Relaxed structures: amorphous Ni72La18W10

A learned potential made each cell by melting and quenching, and DFT then relaxed it at 0 K.

A cell of the glass, with its volume free (18 La, 72 Ni and 10 W atoms), relaxed in r2SCAN:
100
Lattice="11.5075 0 0 0 11.5075 0 0 0 11.5075" pbc="T T T"
W 7.903 4.901 0.385
Ni 5.475 5.506 0.396
W 5.249 8.215 0.413
La 2.198 0.622 0.51
La 8.938 9.398 0.511
Ni 3.131 7.044 0.747
Ni 6.584 2.879 0.777
Ni 10.864 1.564 0.934
Ni 9.409 6.773 0.966
Ni 5.04 0.932 1.052
La 11.334 4.482 1.142
Ni 1.884 9.104 1.064
Ni 6.385 10.378 1.092
Ni 0.21 10.664 1.158
Ni 8.962 3.001 1.535
La 3.599 3.619 1.633
Ni 6.996 6.85 1.608
Ni 3.996 10.239 1.83
Ni 7.577 0.987 1.989
Ni 4.766 6.536 2.474
Ni 6.403 4.615 2.589
Ni 2.201 5.972 2.585
Ni 8.737 5.385 2.815
Ni 8.459 8.03 2.875
Ni 5.707 8.814 2.898
Ni 1.123 1.82 3.004
Ni 5.711 2.258 3.044
La 11.419 7.876 2.96
W 3.131 8.246 3.021
Ni 3.485 0.867 3.184
Ni 7.877 10.281 3.241
Ni 1.761 10.396 3.157
W 5.723 11.325 3.251
La 10.231 0.296 3.389
Ni 10.514 3.037 3.368
W 7.963 3.065 3.725
Ni 1.265 4.294 3.875
Ni 6.663 6.793 3.969
Ni 3.952 10.23 4.444
Ni 7.442 0.936 4.603
Ni 2.673 2.642 4.632
Ni 9.592 9.125 4.651
La 4.423 5.068 4.837
Ni 2.002 6.612 4.907
Ni 8.886 6.894 4.859
Ni 4.672 7.797 4.876
Ni 7.557 4.986 4.982
W 1.849 0.325 5.125
La 10.619 5.113 5.15
W 7.098 8.91 5.115
Ni 0.379 2.481 5.321
Ni 0.138 10.092 5.266
Ni 9.487 2.309 5.589
W 2.191 8.911 5.712
La 4.922 1.898 5.765
Ni 11.189 7.786 5.911
Ni 8.597 10.827 5.873
Ni 6.004 10.929 5.934
Ni 7.282 3.136 6.249
Ni 10.945 0.607 6.35
Ni 3.643 11.086 6.718
Ni 8.897 8.127 6.796
Ni 4.912 9.079 6.781
Ni 2.117 1.86 6.958
Ni 3.554 7.13 6.996
La 1.726 4.596 7.308
La 6.616 6.614 7.415
Ni 1.274 7.421 7.569
Ni 1.448 11.147 7.599
Ni 7.206 9.543 7.698
La 7.804 0.923 7.886
La 9.016 4.404 7.998
La 10.653 9.795 8.021
Ni 5.843 3.548 8.105
Ni 10.478 6.736 8.089
W 2.854 9.278 8.332
Ni 5.318 10.694 8.578
La 0.006 1.773 9.14
La 4.013 1.324 9.155
Ni 8.564 8.114 9.173
Ni 5.003 8.339 9.158
La 3.904 5.9 9.584
Ni 0.113 4.732 9.695
Ni 8.52 10.759 9.724
Ni 6.734 4.952 9.771
Ni 7.191 2.696 9.953
Ni 2.249 3.464 9.993
Ni 1.334 10.337 10.073
Ni 9.326 6.041 10.206
Ni 6.676 9.476 10.226
La 0.407 7.541 10.497
Ni 4.983 3.397 10.555
Ni 9.517 3.454 10.591
Ni 6.515 0.442 10.716
Ni 7.037 7.099 10.676
Ni 3.118 8.769 10.653
Ni 10.619 11.325 10.719
Ni 4.602 10.528 10.944
W 8.688 1.273 11.285
Ni 1.903 5.263 11.411

A cell of the glass, with its volume free (18 La, 72 Ni and 10 W atoms), relaxed in r2SCAN:
100
Lattice="11.4987 0 0 0 11.4987 0 0 0 11.4987" pbc="T T T"
W 10.435 7.733 0.047
Ni 1.349 8.558 0.11
Ni 0.334 3.485 0.215
Ni 1.21 6.112 0.23
Ni 1.957 11.025 0.237
Ni 4.313 3.234 0.324
La 4.79 0.531 0.382
Ni 2.237 1.974 0.463
W 5.542 7.183 0.463
Ni 3.71 5.538 0.778
Ni 9.717 0.36 1.083
Ni 5.903 4.761 1.117
Ni 7.707 8.253 1.066
Ni 10.603 5.292 1.167
W 2.882 7.589 1.732
Ni 7.324 10.639 1.691
Ni 9.568 9.564 1.806
Ni 0.445 1.592 2.051
La 7.641 2.187 2.132
Ni 3.346 10.088 2.149
Ni 10.212 3.12 2.183
Ni 9.343 7.067 2.167
Ni 0.449 7.261 2.153
W 5.504 8.952 2.255
La 1.977 3.978 2.443
La 0.548 10.219 2.371
Ni 2.728 0.924 2.593
Ni 6.894 6.615 2.614
Ni 8.547 4.864 2.692
Ni 4.632 2.723 2.755
Ni 4.606 6.398 3.061
Ni 6.213 4.376 3.353
Ni 10.311 0.868 3.538
W 8.036 8.828 3.645
Ni 10.48 8.32 3.728
Ni 8.381 11.189 3.718
Ni 2.316 6.439 3.872
Ni 3.692 8.518 3.964
La 5.523 0.022 4.243
La 10.8 5.552 4.16
Ni 2.892 10.758 4.402
Ni 11.1 2.819 4.522
Ni 3.975 4.56 4.514
W 1.131 0.994 4.647
Ni 3.287 2.073 4.645
Ni 5.968 8.034 4.616
Ni 8.199 6.575 4.671
Ni 10.242 10.338 4.963
Ni 5.988 5.759 5.145
Ni 5.52 2.897 5.157
La 1.27 8.494 5.465
La 8.048 3.76 5.559
Ni 3.889 6.731 5.745
Ni 9.589 8.134 5.828
Ni 7.627 9.822 5.899
La 1.767 4.492 6.168
Ni 2.744 0.428 6.479
Ni 0.566 10.975 6.486
La 9.427 0.812 6.572
Ni 10.579 3.673 6.736
Ni 9.604 5.909 6.743
Ni 0.567 1.853 6.86
Ni 3.78 2.571 6.909
La 4.717 9.34 6.87
W 5.058 4.557 7.019
Ni 11.398 7.109 7.397
La 7.254 6.977 7.562
Ni 2.189 7.037 7.846
Ni 4.454 6.645 8.07
La 6.121 1.137 8.177
La 9.909 9.327 8.165
Ni 9.003 4.337 8.347
Ni 3.083 4.802 8.507
Ni 6.705 4.093 8.645
Ni 0.067 0.276 8.689
Ni 10.565 2.414 8.928
Ni 7.103 9.925 8.95
La 2.038 9.792 9.043
La 2.476 1.696 9.165
Ni 4.592 3.22 9.347
Ni 9.694 6.75 9.293
Ni 8.206 2.413 9.378
La 0.123 4.81 9.355
Ni 4.757 10.48 9.474
Ni 0.574 7.488 9.633
Ni 5.305 8.092 9.665
Ni 9.483 0.384 9.81
Ni 5.167 5.39 10.163
W 3.048 6.816 10.212
Ni 7.741 7.929 10.226
Ni 2.534 4.239 10.749
Ni 11.099 10.167 10.838
Ni 6.444 3.006 10.854
Ni 7.548 0.779 11.093
W 0.032 1.095 11.121
W 8.619 10.041 11.101
La 8.248 5.161 11.231
Ni 6.209 9.615 11.24
Ni 9.558 2.482 11.316
Ni 3.791 9.073 11.41

A cell of the glass, with its volume free (18 La, 72 Ni and 10 W atoms), relaxed in r2SCAN:
100
Lattice="11.5354 0 0 0 11.5354 0 0 0 11.5354" pbc="T T T"
Ni 8.922 9.381 0.032
Ni 8.491 1.83 0.061
Ni 11.131 7.862 0.241
Ni 6.685 8.737 0.426
W 11.302 1.723 0.502
W 4.352 5.371 0.709
Ni 6.369 3.661 0.817
Ni 0.487 4.002 1.109
W 11.046 10.19 1.072
Ni 1.624 11.496 1.235
Ni 1.704 8.957 1.258
La 4.364 1.665 1.536
Ni 10.528 5.859 1.49
Ni 3.943 7.78 1.451
Ni 1.512 6.503 1.693
Ni 9.605 0.606 1.831
Ni 3.572 10.346 1.95
Ni 9.054 8.123 1.971
Ni 1.671 2.269 2.167
La 8.893 3.523 2.188
Ni 2.67 4.389 2.17
La 7.317 10.868 2.181
La 6.758 6.636 2.382
Ni 5.452 9.221 2.733
W 11.213 7.903 2.785
Ni 5.12 4.416 2.913
W 0.192 0.783 3.201
Ni 1.074 10.045 3.264
Ni 10.09 10.312 3.351
Ni 2.668 0.319 3.544
W 3.421 6.34 3.458
Ni 3.17 8.79 3.585
Ni 9.365 6.113 3.672
La 0.171 4.629 4.053
Ni 9.613 1.126 4.247
La 6.708 2.363 4.415
Ni 1.36 7.351 4.367
Ni 7.198 4.881 4.485
Ni 5.323 7.79 4.577
La 3.185 2.884 4.833
La 8.271 8.577 5.035
Ni 11.244 9.024 5.024
Ni 7.713 11.52 5.014
Ni 9.257 3.377 5.169
Ni 4.883 5.532 5.156
Ni 0.069 2.017 5.474
Ni 2.494 5.525 5.631
Ni 10.471 6.955 5.648
La 4.882 10.574 5.616
Ni 3.313 7.861 5.787
Ni 9.851 10.757 5.9
Ni 8.763 5.409 6.066
La 1.193 10.731 6.116
Ni 6.779 6.578 6.183
Ni 5.979 4 6.546
W 9.491 1.47 6.689
Ni 6.714 1.478 6.937
Ni 1.373 3.736 6.864
Ni 2.136 1.474 7.008
Ni 7.877 11.009 7.244
Ni 4.435 1.82 7.33
Ni 3.716 4.42 7.34
La 1.105 7.3 7.279
Ni 8.09 3.267 7.502
Ni 10.384 9.011 7.492
Ni 9.012 7.058 7.651
Ni 0.046 1.937 7.923
La 4.981 6.936 7.939
Ni 3.247 9.086 7.863
Ni 3.483 11.296 8.042
La 10.431 4.544 8.101
Ni 7.367 5.35 8.275
Ni 10.031 11.309 8.408
Ni 5.859 0.094 8.712
W 5.757 3.254 8.797
Ni 1.64 5.17 8.913
La 7.841 9.128 8.945
W 2.682 2.988 8.984
W 7.957 1.16 9.146
Ni 10.821 7.288 9.289
Ni 10.1 2.019 9.699
Ni 3.945 5.222 9.673
La 1.136 11.364 9.691
Ni 4.07 1.211 9.779
Ni 7.964 3.518 10.022
Ni 10.731 9.467 9.99
Ni 0.556 3.251 10.143
Ni 6.174 5.033 10.45
La 2.201 7.556 10.542
Ni 6.206 1.694 10.791
Ni 0.105 5.594 10.841
La 8.669 6.408 10.836
Ni 4.354 3.269 10.894
La 4.541 10.183 10.928
Ni 7.334 11.073 10.924
Ni 9.796 11.494 10.87
Ni 5.294 7.17 10.986
Ni 2.214 1.957 11.315
Ni 10.025 3.836 11.297
Ni 2.303 4.532 11.276

A cell of the glass, with its volume free (18 La, 72 Ni and 10 W atoms), relaxed in r2SCAN:
100
Lattice="11.5393 0 0 0 11.5393 0 0 0 11.5393" pbc="T T T"
Ni 10.691 1.045 0.039
Ni 4.172 6.681 0.046
La 0.987 9.837 -0.001
Ni 4.138 9.142 0.089
Ni 11.478 4.814 0.499
La 8.853 6.051 0.609
Ni 5.372 4.626 0.945
W 6.998 2.766 0.992
Ni 9.496 2.95 0.992
Ni 8.181 0.627 1.087
Ni 10.104 10.677 1.228
Ni 5.549 10.888 1.179
La 3.664 2.033 1.292
Ni 0.545 2.643 1.347
Ni 0.125 6.97 1.368
Ni 2.507 7.813 1.385
Ni 0.864 0.39 1.686
La 5.496 7.752 2.173
Ni 10.123 8.618 2.2
La 2.875 5.168 2.429
Ni 10.249 1.211 2.539
Ni 6.161 1.02 2.61
La 3.078 10.347 2.798
Ni 5.698 3.369 2.988
Ni 8.189 2.343 3.082
Ni 8.137 7.815 3.071
Ni 0.841 8.314 3.105
Ni 11.428 10.447 3.203
La 11.023 4.154 3.325
Ni 10.313 6.763 3.527
La 8.375 10.751 3.623
Ni 2.237 2.85 3.761
Ni 3.009 7.479 3.849
Ni 4.246 1.547 4.017
Ni 5.434 10.754 4.134
La 7.77 5.036 4.162
Ni 0.998 6.442 4.534
La 0.677 0.886 4.639
Ni 5.342 6.525 4.602
Ni 10.46 8.901 4.728
Ni 4.323 4.075 4.773
Ni 6.571 8.726 4.775
Ni 9.575 1.889 4.962
Ni 2.023 4.511 5.378
Ni 8.581 7.628 5.385
Ni 4.264 8.638 5.418
Ni 3.558 11.289 5.486
La 6.41 1.752 5.603
Ni 10.643 6.657 5.865
Ni 10.161 11.04 5.878
La 1.331 8.954 5.954
W 3.665 6.196 6.202
Ni 5.952 4.909 6.369
Ni 7.926 10.13 6.444
Ni 8.229 3.432 6.512
W 6.641 7.271 6.731
W 5.483 10.28 6.743
La 3.052 2.195 6.774
La 11.102 3.931 6.889
Ni 1.293 6.226 6.875
Ni 8.788 1.059 7.109
Ni 8.689 5.914 7.086
Ni 3.189 10.31 7.612
Ni 4.54 8.217 7.735
Ni 2.752 4.765 8.086
Ni 4.906 3.514 8.188
Ni 11.063 6.674 8.185
La 9.642 8.708 8.19
Ni 4.912 0.756 8.29
Ni 4.929 5.938 8.392
La 11.247 0.408 8.456
Ni 6.864 2.174 8.458
W 7.181 4.598 8.514
Ni 6.775 8.965 8.459
Ni 9.187 2.952 8.626
W 7.322 11.335 8.61
Ni 1.464 2.678 9.015
Ni 2.476 0.287 9.11
Ni 7.555 6.878 9.112
Ni 9.67 5.242 9.337
La 2.418 7.655 9.269
Ni 0.752 4.962 9.407
Ni 4.962 10.164 9.418
Ni 3.709 2.172 9.966
Ni 5.47 7.851 10.045
W 8.515 1.384 10.342
W 3.89 4.666 10.285
W 10.901 3.197 10.408
Ni 5.851 3.266 10.415
Ni 9.597 10.752 10.395
Ni 8.186 3.854 10.649
Ni 6.234 5.69 10.625
Ni 11.212 6.773 10.553
W 5.955 0.805 10.757
Ni 1.444 1.293 10.983
Ni 3.645 11.389 11.109
Ni 1.891 3.67 11.161
Ni 1.867 6.057 11.388
Ni 10.175 8.636 11.396
La 7.438 9.424 11.44

A cell of the glass, with its volume free (18 La, 72 Ni and 10 W atoms), relaxed in r2SCAN:
100
Lattice="11.526 0 0 0 11.526 0 0 0 11.526" pbc="T T T"
Ni 6.519 3.989 0.149
Ni 11.063 10.801 0.092
Ni 8.685 5.14 0.158
W 8.739 10.133 0.159
W 6.477 6.605 0.443
Ni 0.979 8.678 0.371
Ni 3.991 7.108 0.696
Ni 8.718 2.893 0.839
Ni 4.774 1.5 1.087
Ni 6.275 10.993 1.125
Ni 10.499 1.194 1.346
Ni 1.36 4.09 1.349
Ni 10.328 8.421 1.353
Ni 8.298 0.704 1.593
Ni 2.509 1.913 1.928
Ni 2.759 8.759 1.941
La 4.316 4.523 2.01
Ni 10.253 4.496 1.954
Ni 7.749 8.789 1.976
W 5.204 8.862 2.009
Ni 3.984 11.081 2.011
Ni 7.561 4.615 2.231
W 8.91 6.63 2.159
Ni 6.707 2.331 2.343
Ni 9.75 10.468 2.37
La 1.112 10.899 2.526
La 1.131 6.391 2.626
Ni 0.121 2.71 2.744
Ni 6.38 6.79 2.866
W 9.011 2.766 3.353
Ni 3.989 7.231 3.468
Ni 10.394 0.826 3.628
Ni 2.239 3.626 3.635
La 7.335 11.093 3.864
Ni 3.892 9.666 3.981
Ni 9.277 5.186 4.109
Ni 1.716 8.507 4.096
La 4.148 1.186 4.173
Ni 1.311 1.466 4.304
Ni 6.054 8.708 4.306
Ni 7.919 7.102 4.656
La 10.362 8.689 4.691
La 6.268 4.475 4.854
Ni 3.287 5.396 4.936
Ni 7.081 2.007 4.956
La 0.21 4.003 5.405
Ni 5.384 6.792 5.462
Ni 11.344 11.519 5.504
Ni 9.209 1.059 5.582
Ni 2.12 10.41 5.602
Ni 8.942 3.43 5.768
W 3.292 7.893 5.807
Ni 3.011 3.198 5.918
Ni 4.735 9.851 6.201
W 8.979 5.777 6.495
Ni 0.983 8.286 6.522
Ni 1.506 1.211 6.59
Ni 1.75 6.052 6.677
Ni 5.517 2.73 6.86
La 7.444 8.999 6.871
Ni 9.693 10.7 7.003
Ni 6.839 6.326 7.324
Ni 11.062 6.521 7.431
La 3.865 0.66 7.547
W 0.673 10.5 7.522
Ni 7.538 3.877 7.644
Ni 4.886 7.851 7.673
La 7.433 0.896 7.909
La 10.526 1.967 7.91
La 4.174 5.025 7.862
Ni 2.966 9.53 7.881
Ni 1.854 2.942 8.094
Ni 10.653 8.757 8.069
Ni 9.788 4.684 8.514
Ni 0.747 4.832 8.592
Ni 8.998 7.085 8.67
Ni 5.389 9.826 8.928
Ni 1.374 0.759 9.072
La 2.05 7.443 9.312
Ni 8.541 9.392 9.311
Ni 10.378 10.971 9.279
Ni 5.98 3.197 9.403
Ni 6.766 7.664 9.387
W 7.447 5.336 9.568
Ni 5.163 0.797 9.824
Ni 8.421 3.132 9.929
Ni 1.008 10.056 9.889
Ni 4.607 7.689 10.051
Ni 7.024 10.992 10.219
Ni 10.571 8.765 10.433
La 3.308 2.835 10.61
Ni 4.887 5.386 10.588
Ni 9.173 0.905 10.763
La 10.991 6.102 10.829
La 11.439 2.682 11.042
La 3.487 10.405 10.998
Ni 2.515 5.385 11.248
Ni 8.524 7.634 11.219
W 6.858 1.633 11.315
Ni 6.369 8.997 11.303

A cell of the glass, with its volume free (18 La, 72 Ni and 10 W atoms), relaxed in r2SCAN:
100
Lattice="11.5268 0 0 0 11.5268 0 0 0 11.5268" pbc="T T T"
Ni 8.825 4.83 0.206
Ni 6.638 10.897 0.207
Ni 10.618 11.011 0.351
Ni 11.243 4.285 0.545
La 7.89 7.808 0.551
Ni 4.174 11.063 0.616
Ni 9.53 2.571 0.705
Ni 1.612 11.298 0.698
La 3.569 6.774 1.114
Ni 2.099 4.178 1.42
Ni 0.695 9.11 1.414
La 6.893 2.804 1.509
Ni 4.594 4.401 1.836
Ni 5.356 9.35 1.801
Ni 6.935 5.419 1.953
La 11.292 6.463 2.011
La 8.546 11.313 2.11
La 3.455 1.65 2.212
Ni 9.276 4.444 2.403
W 2.83 9.839 2.364
Ni 5.739 0.112 2.48
Ni 10.046 9.104 2.481
Ni 0.197 11.263 2.555
La 0.181 2.531 2.939
Ni 6.353 7.509 2.964
Ni 8.675 6.728 3.058
Ni 1.851 7.753 3.338
Ni 4.161 7.983 3.485
Ni 9.144 2.497 3.685
Ni 3.134 4.149 3.721
W 5.223 5.558 3.952
Ni 7.948 8.849 4.013
Ni 4.466 10.288 4.04
Ni 7.066 1.5 4.142
Ni 7.489 4.193 4.053
Ni 1.443 5.578 4.13
W 0.454 9.498 4.097
Ni 2.202 11.37 4.303
Ni 5.285 3.146 4.436
Ni 10.005 8.027 4.635
Ni 6.658 10.722 4.744
Ni 4.924 0.83 4.817
Ni 7.313 6.44 5.034
Ni 3.041 2.162 5.157
Ni 2.766 9.127 5.221
Ni 1.133 3.596 5.325
La 10.04 5.182 5.263
W 5.733 8.454 5.309
La 9.566 11.163 5.307
W 3.174 6.796 5.48
Ni 0.674 7.495 5.455
Ni 10.486 2.457 5.748
Ni 8.212 2.533 5.899
W 0.929 1.193 5.955
Ni 3.9 4.46 6.021
W 6.514 4.22 6.347
Ni 0.975 10.35 6.375
W 8.266 8.276 6.451
W 6.716 0.821 6.615
Ni 5.438 6.298 6.649
Ni 1.526 5.41 6.692
Ni 4.864 2.305 6.758
Ni 10.631 8.955 6.779
Ni 6.418 10.018 7.125
La 3.638 11.101 7.137
W 2.35 3.061 7.392
Ni 7.9 6.046 7.362
Ni 1.945 8.041 7.374
Ni 4.32 8.307 7.373
Ni 0.015 3.494 7.711
Ni 8.963 3.948 7.813
Ni 3.43 6.122 7.916
Ni 8.712 10.026 8.042
Ni 6.921 2.701 8.181
La 10.89 6.611 8.17
Ni 6.579 7.843 8.153
Ni 1.363 0.917 8.301
Ni 4.485 3.969 8.385
La 9.681 1.231 8.528
Ni 7.106 11.471 9.05
Ni 8.756 7.975 9.288
La 0.454 9.893 9.445
Ni 2.983 2.241 9.491
Ni 8.5 5.58 9.556
Ni 2.904 7.804 9.551
Ni 10.374 4.079 9.802
La 1.775 5.124 9.974
La 5.967 5.327 9.973
La 5.238 9.384 9.986
Ni 2.796 0.009 10.186
La 5.389 1.546 10.199
Ni 8.188 3.155 10.167
Ni 8.711 10.14 10.449
Ni 10.424 6.373 10.799
Ni 8.464 0.865 10.984
La 0.597 2.003 10.964
Ni 0.955 7.664 10.966
Ni 3.85 3.682 11.203
Ni 10.33 8.669 11.429
Ni 2.641 9.339 11.38
